Relaxed point defects in Al2CS (Pna21)

Each is one defect in a periodic cell, named by the atoms that it adds and removes. Nearby atoms may have rearranged, and its site needn't be the most stable one. Unless it was free, the lattice is the bulk crystal's, which may come from another functional.

C in place of one Al atom (Al31C17S16, charge +1), loosely relaxed in r2SCAN:
64
Lattice="-6.0141 -7.081 5.7272 6.0141 -7.081 5.7272 -6.0141 7.081 5.7272" pbc="T T T"
Al 0.706 -2.417 2.359
Al -2.325 -1.177 2.381
C -0.46 -0.949 2.85
Al -3.418 -2.921 4.768
Al -0.322 -0.667 4.776
Al -3.723 -5.941 5.234
Al -3.714 1.147 5.211
Al 2.308 -5.907 5.273
Al -0.731 -4.674 5.266
S -5.531 -2.674 5.635
C -5.576 -6.215 5.714
C 0.435 -6.17 5.731
C -2.61 -4.409 5.735
C 3.468 -4.437 5.723
S 0.506 -2.68 5.713
S -2.529 -0.893 5.717
C -5.585 0.887 5.697
C -2.566 2.631 5.713
S -5.513 4.407 5.705
Al -2.869 -4.131 7.636
Al -5.549 0.68 7.61
Al -2.629 2.948 7.627
Al -5.753 -6.467 7.654
Al 0.287 -6.43 7.668
Al 3.395 -4.223 7.664
Al -2.313 -0.988 8.045
Al -2.31 -8.209 8.095
Al 0.712 -2.405 8.081
Al -8.229 -1.26 8.052
Al 0.675 -9.495 8.161
C -4.983 -1.834 8.527
C 2.557 -9.759 8.562
C -3.439 -9.716 8.58
C -0.46 -7.963 8.569
S -3.543 -6.167 8.582
S 2.456 -6.215 8.573
S -6.548 -4.528 8.586
S -0.625 -4.352 8.569
C -3.77 -2.426 8.605
C -6.097 -1.077 8.609
C -0.458 -0.916 8.577
S -3.472 0.952 8.598
S -6.519 2.582 8.585
Al -3.311 -10.004 10.516
Al -0.3 -7.761 10.503
Al -9.343 -2.939 10.504
Al -0.329 -0.642 10.51
Al -3.446 -2.86 10.652
Al -6.283 -0.686 10.67
Al -6.742 -4.768 10.878
Al -0.718 -4.681 10.941
Al -0.668 -11.745 10.975
Al -3.72 -5.943 10.956
C -5.569 -6.229 11.443
C -2.591 -4.417 11.416
S -8.498 -0.889 11.399
S -2.529 -0.876 11.431
S -2.466 -7.968 11.471
S -5.568 -2.706 11.501
Al -5.668 -6.475 13.365
Al -2.683 -4.192 13.368
C -3.417 -9.759 14.301
S -3.401 -6.285 14.301
S -6.49 -4.462 14.297

Al in place of one S atom (Al33C16S15, charge +1), loosely relaxed in r2SCAN:
64
Lattice="-6.0141 -7.081 5.7272 6.0141 -7.081 5.7272 -6.0141 7.081 5.7272" pbc="T T T"
Al 0.677 -2.4 2.378
Al -2.322 -1.132 2.382
C -0.461 -0.908 2.863
Al -3.326 -2.895 4.753
Al -0.34 -0.643 4.784
Al -3.697 -5.944 5.222
Al -0.716 -4.634 5.234
Al -3.7 1.159 5.249
Al 2.368 -5.868 5.263
C -5.546 -6.274 5.726
C -2.609 -4.405 5.73
C 3.635 -4.299 5.737
S 0.515 -2.653 5.735
S -2.555 -0.893 5.734
C -5.564 0.889 5.742
C -2.563 2.648 5.739
S -5.506 4.38 5.74
C 0.498 -6.074 5.751
Al -2.71 2.919 7.647
Al -5.7 -6.466 7.674
Al 0.346 -6.37 7.656
Al -2.752 -4.141 7.662
Al 3.446 -4.131 7.743
Al -5.694 0.643 7.689
Al 0.683 -9.444 8.123
Al -2.327 -8.198 8.083
Al 0.7 -2.417 8.127
Al -2.349 -1.155 8.121
Al -5.466 -2.379 8.225
Al -8.27 -1.167 8.158
C -0.455 -7.916 8.501
C -3.46 -9.711 8.574
C 2.544 -9.716 8.577
S -3.52 -6.195 8.588
S 2.513 -6.173 8.586
S -0.544 -4.4 8.602
C -3.539 -2.627 8.585
C -0.47 -0.926 8.6
S -3.494 0.914 8.618
S -6.534 2.681 8.587
S -6.505 -4.533 8.733
C -6.466 -0.776 8.726
Al -0.245 -7.646 10.39
Al -3.369 -9.942 10.483
Al -9.325 -2.906 10.537
Al -3.386 -2.897 10.517
Al -0.311 -0.741 10.531
Al -6.313 -0.547 10.614
Al -0.729 -12.102 10.667
Al -3.733 -5.889 10.941
Al -6.71 -4.732 11.033
Al -0.722 -4.694 10.972
S -2.424 -8.001 11.466
C -5.556 -6.244 11.472
C -2.584 -4.414 11.45
S -5.532 -2.648 11.48
S -8.517 -0.858 11.467
S -2.513 -0.848 11.458
Al -0.753 -9.839 11.799
Al -5.661 -6.523 13.383
Al -2.704 -4.171 13.383
S -6.513 -4.454 14.214
C -3.448 -9.721 14.342
S -3.514 -6.203 14.315

Al in place of one S atom (Al33C16S15, charge +3), relaxed in r2SCAN:
64
Lattice="-6.0141 -7.081 5.7272 6.0141 -7.081 5.7272 -6.0141 7.081 5.7272" pbc="T T T"
Al -2.305 -1.078 2.219
Al 0.681 -2.396 2.353
C -0.471 -0.892 2.828
Al -2.816 -2.897 4.404
Al -0.31 -0.614 4.748
Al -3.745 -5.921 5.185
Al 2.27 -5.901 5.212
Al -3.723 1.165 5.216
Al -0.693 -4.622 5.305
C -5.585 -6.17 5.716
C 3.43 -4.414 5.716
S 0.477 -2.631 5.715
S -2.57 -0.926 5.678
C -5.571 0.881 5.744
C -2.587 2.655 5.719
S -5.544 4.428 5.714
C 0.407 -6.134 5.764
C -2.683 -4.305 5.77
Al -4.327 -2.944 6.437
Al -5.69 -6.462 7.638
Al 3.292 -4.145 7.64
Al -2.707 2.916 7.643
Al 0.355 -6.47 7.68
Al -5.703 0.612 7.67
Al -2.565 -4.302 7.788
Al 0.693 -9.493 8.145
Al -2.318 -8.262 8.106
Al 0.693 -2.358 8.089
Al -8.37 -1.131 8.108
Al -2.341 -1.106 8.075
C 2.595 -9.704 8.382
C -3.564 -2.691 8.43
C -3.479 -9.738 8.578
C -0.443 -7.999 8.598
S -3.51 -6.238 8.572
S 2.506 -6.196 8.565
S -6.568 -4.451 8.588
S -0.457 -4.419 8.595
C -0.486 -0.891 8.563
S -3.539 0.874 8.567
S -6.576 2.681 8.612
Al -5.519 -2.414 8.736
C -6.539 -0.824 8.655
Al -3.345 -9.985 10.496
Al -0.35 -7.672 10.511
Al -9.379 -2.906 10.514
Al -3.334 -2.92 10.475
Al -0.342 -0.624 10.485
Al -6.455 -0.515 10.573
Al -0.753 -11.806 10.939
Al -3.714 -5.973 10.94
Al -6.754 -4.721 10.967
Al -0.686 -4.69 10.962
C -2.568 -4.458 11.343
S -5.537 -2.642 11.326
S -2.543 -0.865 11.336
C -5.581 -6.197 11.441
S -2.483 -7.992 11.453
S -8.573 -0.839 11.47
Al -2.686 -4.197 13.251
Al -5.716 -6.447 13.369
C -3.476 -9.715 14.316
S -3.531 -6.167 14.286
S -6.514 -4.397 14.312

Al in place of one S atom (Al33C16S15, charge +5), loosely relaxed in r2SCAN:
64
Lattice="-6.0141 -7.081 5.7272 6.0141 -7.081 5.7272 -6.0141 7.081 5.7272" pbc="T T T"
Al 0.669 -2.388 2.357
C -0.51 -0.907 2.834
Al -2.497 -3.094 4.192
Al -0.282 -0.615 4.733
Al -3.774 -5.889 5.195
Al 2.23 -5.913 5.217
Al -3.775 1.212 5.197
Al -0.635 -4.645 5.404
C -5.607 -6.165 5.717
C 3.383 -4.426 5.713
S 0.467 -2.626 5.723
S -2.622 -0.899 5.697
C -5.614 0.919 5.746
C -2.602 2.659 5.703
S -5.542 4.428 5.732
C 0.395 -6.194 5.765
C -2.652 -4.285 5.804
Al -3.556 -2.703 6.547
Al -5.742 -6.461 7.634
Al 3.282 -4.151 7.638
Al -2.729 2.921 7.62
Al 0.366 -6.499 7.675
Al -5.733 0.591 7.654
Al 3.668 -8.158 7.948
Al -2.547 -4.423 7.926
Al -2.343 -8.287 8.065
Al 0.698 -2.347 8.086
Al -8.378 -1.14 8.102
Al 0.67 -9.492 8.174
Al -2.301 -1.002 8.244
C 2.565 -9.72 8.374
C -3.496 -2.679 8.473
C -3.498 -9.746 8.566
C -0.478 -7.999 8.593
S -3.563 -6.294 8.579
S 2.496 -6.204 8.571
S -6.563 -4.45 8.556
S -0.426 -4.434 8.598
C -6.528 -0.864 8.615
C -0.442 -0.87 8.592
S -3.584 0.901 8.574
Al -5.495 -2.447 8.716
S -6.648 2.734 8.677
Al -0.525 -7.46 10.425
Al -3.354 -9.991 10.477
Al -9.377 -2.897 10.499
Al -3.358 -2.888 10.535
Al -0.285 -0.661 10.511
Al -6.469 -0.551 10.546
Al -0.912 -12.013 10.832
Al -3.753 -5.982 10.934
Al -6.777 -4.722 10.946
Al -0.694 -4.622 10.979
C -2.591 -4.465 11.299
S -5.556 -2.65 11.317
S -2.54 -0.858 11.325
S -2.521 -7.985 11.45
C -5.612 -6.193 11.442
S -8.589 -0.819 11.446
Al -2.768 -4.216 13.194
Al -5.706 -6.434 13.371
C -3.482 -9.719 14.305
S -3.529 -6.157 14.292
S -6.54 -4.404 14.307

Al in place of one S atom (Al33C16S15, charge -1), loosely relaxed in r2SCAN:
64
Lattice="-6.0141 -7.081 5.7272 6.0141 -7.081 5.7272 -6.0141 7.081 5.7272" pbc="T T T"
Al -2.277 -1.12 2.313
Al 0.709 -2.401 2.381
C -0.43 -0.902 2.86
Al -3.285 -2.791 4.65
Al -0.305 -0.626 4.781
Al -3.779 -5.882 5.219
Al 2.238 -5.947 5.218
Al -0.749 -4.644 5.23
Al -3.667 1.182 5.25
C -5.591 -6.296 5.73
C 0.379 -6.151 5.726
C 3.387 -4.498 5.726
C -2.655 -4.341 5.708
S 0.507 -2.655 5.709
S -2.465 -0.841 5.721
C -5.53 0.975 5.729
C -2.536 2.676 5.722
S -5.516 4.403 5.719
Al -5.566 -2.777 5.79
Al 0.324 -6.427 7.637
Al 3.36 -4.181 7.648
Al -5.685 0.601 7.644
Al -2.668 2.913 7.645
Al -5.687 -6.459 7.658
Al -2.738 -4.115 7.658
Al -2.311 -8.215 8.102
Al 0.708 -2.404 8.082
Al -8.303 -1.151 8.109
Al -2.307 -1.148 8.122
Al -5.335 -2.345 8.179
Al 0.696 -9.5 8.267
C 2.625 -9.709 8.469
C -0.451 -7.937 8.549
C -3.437 -9.73 8.591
S -3.497 -6.187 8.572
S 2.504 -6.205 8.59
S -0.514 -4.408 8.566
C -0.434 -0.91 8.572
S -3.514 0.877 8.574
S -6.505 2.658 8.588
S -6.531 -4.471 8.657
C -3.438 -2.623 8.66
C -6.49 -0.833 8.675
Al -0.126 -7.63 10.444
Al -3.29 -10.021 10.519
Al -9.332 -2.901 10.509
Al -0.335 -0.684 10.502
Al -3.357 -2.917 10.566
Al -6.393 -0.62 10.578
Al -0.688 -4.663 10.943
Al -0.739 -11.868 10.952
Al -3.658 -5.964 10.952
Al -6.677 -4.695 10.987
S -2.38 -8.025 11.445
C -5.516 -6.218 11.444
C -2.545 -4.456 11.435
S -2.529 -0.874 11.427
S -5.522 -2.659 11.493
S -8.564 -0.858 11.462
Al -2.645 -4.182 13.348
Al -5.677 -6.471 13.364
C -3.443 -9.733 14.303
S -3.509 -6.185 14.307
S -6.539 -4.487 14.259

Al in place of one S atom (Al33C16S15, charge -3), loosely relaxed in r2SCAN:
64
Lattice="-6.0141 -7.081 5.7272 6.0141 -7.081 5.7272 -6.0141 7.081 5.7272" pbc="T T T"
Al 0.716 -2.401 2.391
Al -2.272 -1.157 2.358
C -0.415 -0.894 2.863
Al -3.31 -2.949 4.783
Al -0.32 -0.612 4.791
Al 2.283 -5.981 5.21
Al -3.763 -5.848 5.236
Al -0.65 -4.724 5.22
Al -3.708 1.146 5.235
C -5.592 -6.259 5.727
C 0.452 -6.233 5.7
C -2.477 -4.469 5.728
C 3.378 -4.505 5.721
Al -5.557 -2.667 5.66
S 0.524 -2.663 5.695
S -2.447 -0.853 5.723
C -5.575 0.986 5.71
C -2.576 2.659 5.703
S -5.518 4.427 5.717
Al 0.331 -6.466 7.614
Al -5.69 -6.445 7.649
Al 3.359 -4.185 7.634
Al -2.697 -4.129 7.628
Al -5.693 0.592 7.61
Al -2.662 2.909 7.63
Al -2.304 -8.209 8.069
Al -5.277 -2.355 8.054
Al 0.712 -2.401 8.064
Al -2.286 -1.154 8.091
Al -8.305 -1.141 8.085
C -3.424 -9.73 8.583
C 2.648 -9.722 8.553
C -0.49 -7.894 8.552
S -3.515 -6.175 8.572
S 2.513 -6.213 8.584
S -6.533 -4.456 8.618
S -0.482 -4.405 8.562
C -3.403 -2.631 8.641
C -6.475 -0.863 8.627
C -0.417 -0.899 8.564
S -3.509 0.867 8.556
S -6.487 2.65 8.575
Al 0.702 -9.463 8.797
Al -3.237 -9.999 10.518
Al -0.34 -7.653 10.514
Al -9.35 -2.906 10.498
Al -3.378 -2.906 10.549
Al -6.358 -0.68 10.544
Al -0.326 -0.651 10.497
Al -0.707 -4.647 10.936
Al -0.723 -11.781 10.975
Al -3.718 -5.927 10.96
Al -6.704 -4.655 10.966
C -5.568 -6.172 11.434
C -2.566 -4.438 11.434
S -5.529 -2.673 11.431
S -8.565 -0.882 11.433
S -2.499 -0.88 11.438
S -2.572 -7.906 11.457
Al -5.69 -6.44 13.354
Al -2.669 -4.149 13.353
C -3.439 -9.732 14.29
S -3.516 -6.173 14.313
S -6.56 -4.493 14.257

Al in place of one S atom (Al33C16S15, charge +2, atomic moments summing to 0.3 μB), loosely relaxed in r2SCAN:
64
Lattice="-6.0141 -7.081 5.7272 6.0141 -7.081 5.7272 -6.0141 7.081 5.7272" pbc="T T T"
Al -2.281 -1.084 2.235
Al 0.691 -2.397 2.358
C -0.445 -0.888 2.831
Al -3.065 -2.751 4.516
Al -0.295 -0.593 4.755
Al -3.743 -5.944 5.174
Al 2.257 -5.894 5.217
Al -3.696 1.168 5.226
Al -0.757 -4.605 5.257
C -5.583 -6.206 5.711
C 0.38 -6.111 5.742
C 3.428 -4.421 5.728
C -2.732 -4.307 5.746
S 0.476 -2.635 5.707
S -2.457 -0.825 5.667
C -5.55 0.873 5.734
C -2.576 2.671 5.736
S -5.537 4.418 5.713
Al -4.584 -3.218 6.359
Al -5.673 -6.466 7.64
Al 0.342 -6.455 7.661
Al -2.589 -4.266 7.748
Al 3.293 -4.154 7.652
Al -5.689 0.607 7.661
Al -2.693 2.921 7.659
Al -2.349 -1.118 8.039
Al 0.709 -9.487 8.131
Al -2.315 -8.253 8.113
Al 0.69 -2.363 8.081
Al -8.363 -1.135 8.101
C 2.611 -9.687 8.389
C -3.564 -2.682 8.426
C -3.469 -9.732 8.59
C -0.438 -7.992 8.58
S -3.496 -6.223 8.575
S 2.5 -6.195 8.561
S -6.587 -4.487 8.647
S -0.472 -4.415 8.585
C -0.489 -0.895 8.555
C -6.53 -0.836 8.644
S -3.53 0.877 8.573
S -6.55 2.662 8.589
Al -5.512 -2.437 8.674
Al -3.339 -9.986 10.511
Al -0.288 -7.699 10.494
Al -9.371 -2.901 10.518
Al -3.332 -2.92 10.464
Al -0.357 -0.639 10.477
Al -6.443 -0.527 10.564
Al -0.73 -11.785 11.002
Al -3.685 -5.956 10.954
Al -6.739 -4.721 10.995
Al -0.674 -4.698 10.957
S -5.528 -2.638 11.342
S -2.548 -0.862 11.343
S -2.451 -7.994 11.448
C -2.547 -4.441 11.361
C -5.542 -6.184 11.454
S -8.565 -0.848 11.469
Al -2.656 -4.172 13.279
Al -5.701 -6.446 13.377
C -3.476 -9.714 14.317
S -3.517 -6.169 14.285
S -6.504 -4.395 14.335

Al in place of one S atom (Al33C16S15, charge +4, atomic moments summing to 0.3 μB), loosely relaxed in r2SCAN:
64
Lattice="-6.0141 -7.081 5.7272 6.0141 -7.081 5.7272 -6.0141 7.081 5.7272" pbc="T T T"
Al -2.332 -1.075 2.221
Al 0.673 -2.386 2.36
C -0.496 -0.897 2.839
Al -2.533 -3.052 4.249
Al -0.301 -0.611 4.748
Al -3.76 -5.898 5.198
Al 2.251 -5.92 5.217
Al -3.748 1.183 5.216
Al -0.656 -4.651 5.4
C -5.598 -6.176 5.717
C 3.397 -4.424 5.718
S 0.472 -2.631 5.725
S -2.611 -0.939 5.694
C -2.594 2.654 5.714
S -5.545 4.428 5.729
C 0.407 -6.185 5.77
C -2.659 -4.291 5.792
C -5.598 0.914 5.754
Al -3.897 -2.761 6.451
Al -5.718 -6.459 7.64
Al 3.283 -4.15 7.644
Al -2.724 2.918 7.634
Al 0.364 -6.491 7.684
Al -5.724 0.604 7.668
Al -2.557 -4.348 7.852
Al -2.334 -8.271 8.086
Al 0.696 -2.352 8.092
Al -8.38 -1.131 8.113
Al -2.312 -1.06 8.136
Al 0.684 -9.491 8.163
C 2.581 -9.712 8.388
C -3.519 -2.675 8.446
C -3.491 -9.741 8.575
C -0.464 -8 8.603
S -3.536 -6.257 8.572
S 2.5 -6.202 8.576
S -6.568 -4.448 8.57
S -0.441 -4.428 8.594
Al -5.502 -2.429 8.633
C -0.462 -0.88 8.578
C -6.537 -0.845 8.635
S -3.565 0.886 8.571
S -6.635 2.732 8.67
Al -3.353 -9.989 10.489
Al -0.455 -7.538 10.468
Al -9.379 -2.903 10.511
Al -3.36 -2.896 10.49
Al -0.319 -0.651 10.499
Al -6.453 -0.559 10.563
Al -0.86 -11.952 10.871
Al -3.739 -5.972 10.931
Al -6.762 -4.71 10.959
Al -0.695 -4.644 10.969
C -2.587 -4.454 11.31
S -5.547 -2.649 11.343
S -2.543 -0.865 11.336
C -5.6 -6.191 11.443
S -2.508 -7.987 11.457
S -8.579 -0.831 11.46
Al -2.748 -4.201 13.205
Al -5.709 -6.44 13.372
C -3.48 -9.717 14.315
S -3.532 -6.155 14.292
S -6.53 -4.4 14.316

Al in place of one S atom (Al33C16S15, charge -2, atomic moments summing to 0.4 μB), loosely relaxed in r2SCAN:
64
Lattice="-6.0141 -7.081 5.7272 6.0141 -7.081 5.7272 -6.0141 7.081 5.7272" pbc="T T T"
Al -2.278 -1.141 2.339
Al 0.708 -2.401 2.382
C -0.424 -0.896 2.859
Al -3.255 -2.89 4.728
Al -0.316 -0.614 4.783
Al 2.277 -5.963 5.215
Al -3.75 -5.888 5.231
Al -0.687 -4.703 5.223
Al -3.694 1.163 5.237
C -5.58 -6.273 5.725
C 0.433 -6.203 5.711
C 3.395 -4.49 5.719
C -2.542 -4.431 5.72
Al -5.552 -2.685 5.686
S 0.512 -2.662 5.699
S -2.459 -0.85 5.722
C -5.558 0.998 5.723
C -2.559 2.664 5.707
S -5.517 4.424 5.716
Al 0.332 -6.459 7.623
Al 3.36 -4.181 7.639
Al -2.706 -4.132 7.641
Al -5.692 0.602 7.628
Al -2.668 2.91 7.632
Al -5.688 -6.45 7.65
Al -2.312 -8.214 8.084
Al -5.313 -2.354 8.101
Al 0.707 -2.403 8.073
Al -2.299 -1.155 8.102
Al -8.311 -1.141 8.098
C 2.644 -9.722 8.528
C -3.436 -9.732 8.583
C -0.483 -7.908 8.562
S -3.509 -6.183 8.571
S 2.51 -6.211 8.583
S -6.532 -4.459 8.627
S -0.494 -4.409 8.563
C -3.427 -2.634 8.635
C -6.485 -0.85 8.641
C -0.428 -0.905 8.566
S -3.512 0.87 8.562
S -6.497 2.654 8.58
Al 0.698 -9.484 8.679
Al -3.282 -10.008 10.516
Al -0.273 -7.608 10.491
Al -9.344 -2.907 10.5
Al -3.384 -2.912 10.548
Al -0.328 -0.661 10.496
Al -6.359 -0.665 10.556
Al -0.701 -4.638 10.941
Al -0.715 -11.818 10.963
Al -3.693 -5.946 10.957
Al -6.688 -4.662 10.975
C -5.548 -6.19 11.436
C -2.561 -4.442 11.43
S -8.558 -0.879 11.444
S -2.509 -0.879 11.431
S -2.5 -7.953 11.451
S -5.524 -2.666 11.456
Al -2.666 -4.167 13.347
Al -5.689 -6.456 13.355
C -3.443 -9.732 14.294
S -3.516 -6.18 14.309
S -6.558 -4.495 14.257

Al in place of one C atom (Al33C15S16, charge -1), loosely relaxed in r2SCAN:
64
Lattice="-6.0141 -7.081 5.7272 6.0141 -7.081 5.7272 -6.0141 7.081 5.7272" pbc="T T T"
Al 0.674 -2.351 2.355
Al -2.323 -1.168 2.408
C -0.512 -0.975 3.037
Al -3.344 -2.929 4.79
Al -0.388 -0.653 4.928
Al -3.276 -5.882 5.114
Al 2.332 -5.934 5.231
Al -0.549 -4.628 5.222
Al -3.735 1.171 5.23
Al -5.459 -6.201 5.747
C 0.477 -6.2 5.712
C -2.356 -4.307 5.729
C 3.312 -4.341 5.722
S -5.52 -2.589 5.712
S 0.542 -2.619 5.735
S -2.592 -0.858 5.715
C -5.578 0.891 5.725
C -2.601 2.658 5.722
S -5.544 4.339 5.711
Al 0.34 -6.458 7.638
Al -2.658 -4.189 7.647
Al -5.677 0.624 7.646
Al -2.717 2.939 7.634
Al 3.319 -4.153 7.655
Al -5.712 -6.468 8.04
Al -2.374 -1.191 8.024
Al 0.695 -9.479 8.088
Al -2.297 -8.204 8.099
Al -5.335 -2.419 8.093
Al 0.705 -2.441 8.063
Al -8.301 -1.157 8.085
C -0.513 -0.996 8.425
C 2.546 -9.756 8.592
C -3.472 -9.688 8.552
C -0.429 -7.969 8.582
S 2.511 -6.197 8.573
S -0.478 -4.448 8.59
C -3.478 -2.687 8.572
C -6.44 -0.896 8.581
S -3.494 0.881 8.583
S -6.48 2.661 8.573
S -3.436 -6.194 8.699
S -6.566 -4.37 8.7
Al -0.471 -0.854 10.349
Al -3.391 -9.916 10.483
Al -0.306 -7.697 10.509
Al -9.361 -2.892 10.518
Al -3.353 -2.931 10.505
Al -6.288 -0.65 10.508
Al -0.879 -11.567 10.875
Al -3.692 -5.935 11.03
Al -6.732 -4.661 11.032
Al -0.698 -4.705 10.97
S -2.482 -7.965 11.445
S -8.396 -0.922 11.442
C -5.58 -6.177 11.494
C -2.55 -4.416 11.451
S -5.49 -2.673 11.457
S -2.57 -0.927 11.456
Al -5.705 -6.462 13.434
Al -2.656 -4.155 13.366
S -3.429 -6.211 14.221
S -6.565 -4.373 14.24
C -3.455 -9.711 14.322

S in place of one C atom (Al80C39S41, charge +2), relaxed in r2SCAN:
160
Lattice="0 14.162 0 6.0141 7.081 -11.4544 -12.0282 7.081 -5.7272" pbc="T T T"
Al -2.638 17.101 -15.244
Al -5.69 21.872 -15.249
Al -2.682 24.147 -15.249
Al -2.3 12.994 -14.77
Al -5.661 14.821 -14.815
Al -5.302 18.871 -14.771
Al -2.31 20.111 -14.794
Al -5.325 25.903 -14.747
C -3.455 11.508 -14.31
C -0.445 13.276 -14.316
S -3.46 15.057 -14.296
S -0.493 16.821 -14.314
S -6.541 16.855 -14.302
C -3.444 18.598 -14.316
C -6.464 20.351 -14.315
C -0.447 20.357 -14.32
S -3.513 22.127 -14.322
S -6.521 23.898 -14.314
S -0.505 23.904 -14.321
C -6.482 13.224 -14.236
Al -3.332 11.245 -12.377
Al 2.593 11.301 -12.387
Al -0.336 13.543 -12.385
Al -3.328 18.332 -12.38
Al 2.644 18.308 -12.394
Al -6.343 20.609 -12.383
Al -0.337 20.614 -12.39
Al -6.375 13.477 -12.29
Al 2.278 22.404 -11.967
Al -0.712 9.468 -11.94
Al -3.692 15.303 -11.88
Al 2.304 15.305 -11.933
Al -6.717 16.562 -11.892
Al -0.696 16.557 -11.925
Al -3.709 22.383 -11.935
Al -6.715 23.623 -11.933
C -2.569 9.722 -11.452
C 3.379 9.769 -11.456
S -2.513 13.279 -11.452
S 3.504 13.282 -11.453
C -5.573 15.044 -11.459
C 0.443 15.054 -11.45
C -8.584 16.808 -11.451
C 3.444 16.812 -11.453
S -5.514 18.576 -11.457
S 0.493 18.586 -11.453
S -8.524 20.356 -11.455
S -2.51 20.359 -11.457
C -5.572 22.127 -11.454
C 0.436 22.133 -11.457
C -8.578 23.885 -11.454
S -5.511 11.479 -11.435
S 0.46 11.513 -11.446
S -8.548 13.274 -11.437
C -2.559 16.814 -11.444
S 3.485 20.365 -11.429
Al 0.315 7.71 -9.527
Al -8.673 10.011 -9.537
Al -2.682 9.989 -9.524
Al 3.286 9.996 -9.518
Al -5.683 14.795 -9.515
Al 0.324 14.792 -9.522
Al -8.696 17.056 -9.523
Al -2.674 17.079 -9.515
Al 3.325 17.072 -9.521
Al -5.678 21.869 -9.526
Al -5.31 11.766 -9.062
Al 0.686 11.771 -9.061
Al -8.323 13.024 -9.066
Al -2.31 13.015 -9.068
Al 3.698 13.02 -9.069
Al -5.309 18.844 -9.076
Al 0.688 18.848 -9.068
Al -8.301 20.065 -9.098
Al -2.311 20.098 -9.073
Al 3.683 5.934 -9.024
S -3.505 7.961 -8.591
S 2.506 7.964 -8.595
S -6.506 9.74 -8.589
S -0.5 9.738 -8.592
C -9.461 11.512 -8.593
C -3.448 11.511 -8.591
C 2.554 11.521 -8.585
C -6.458 13.27 -8.594
C -0.449 13.277 -8.587
S -9.527 15.039 -8.588
S -3.509 15.046 -8.594
S 2.506 15.044 -8.586
S -6.517 16.822 -8.596
S -0.498 16.821 -8.584
C -9.471 18.589 -8.605
C -3.45 18.597 -8.589
C 2.552 18.589 -8.584
C -6.453 20.347 -8.593
C -0.447 20.353 -8.591
S -9.513 22.112 -8.61
Al -6.288 6.445 -6.671
Al -0.328 6.451 -6.664
Al -3.318 11.245 -6.668
Al 2.678 11.25 -6.658
Al -9.311 11.272 -6.674
Al -6.338 13.543 -6.667
Al -0.329 13.537 -6.662
Al -9.342 18.31 -6.689
Al -3.328 18.333 -6.665
Al 2.669 18.32 -6.657
Al -9.34 8.201 -6.336
Al -3.683 8.22 -6.212
Al 2.303 8.229 -6.206
Al -6.619 9.52 -6.209
Al -0.698 9.467 -6.217
Al -9.724 15.306 -6.211
Al -3.713 15.315 -6.218
Al 2.308 15.305 -6.212
Al -6.715 16.559 -6.213
Al -0.701 16.555 -6.213
S 0.497 4.418 -5.724
S -2.5 6.195 -5.725
S -11.563 7.973 -5.699
C -5.55 7.972 -5.726
C 0.444 7.969 -5.727
C -2.556 9.728 -5.725
C -8.496 9.779 -5.723
S -11.506 11.516 -5.718
S -5.487 11.528 -5.725
S 0.497 11.498 -5.745
S -8.523 13.283 -5.727
S -2.512 13.285 -5.745
C -11.589 15.05 -5.725
C -5.573 15.06 -5.729
C 0.444 15.053 -5.715
C -8.583 16.812 -5.728
C -2.564 16.81 -5.73
S -11.518 18.559 -5.701
S -5.511 18.582 -5.731
S -8.493 20.331 -5.716
Al -5.676 7.709 -3.796
Al 0.321 7.709 -3.8
Al -2.685 9.984 -3.799
Al -5.695 14.796 -3.802
Al 0.31 14.766 -3.803
Al -2.718 17.079 -3.812
Al -5.328 4.688 -3.356
Al 0.714 4.71 -3.368
Al -2.316 5.938 -3.352
Al 0.701 11.725 -3.401
Al -2.349 13.004 -3.406
Al -5.324 11.774 -3.342
S -0.5 2.661 -2.884
C -3.465 4.438 -2.866
C -0.448 6.184 -2.866
S -3.507 7.961 -2.859
S -0.503 9.734 -2.861
C -3.46 11.507 -2.865
C -0.468 13.224 -2.918
S -3.503 15.043 -2.867
Al -0.502 13.228 -1.023
Al -0.338 6.468 -0.945
Al -0.853 2.706 -0.619
Al -0.716 9.452 -0.488
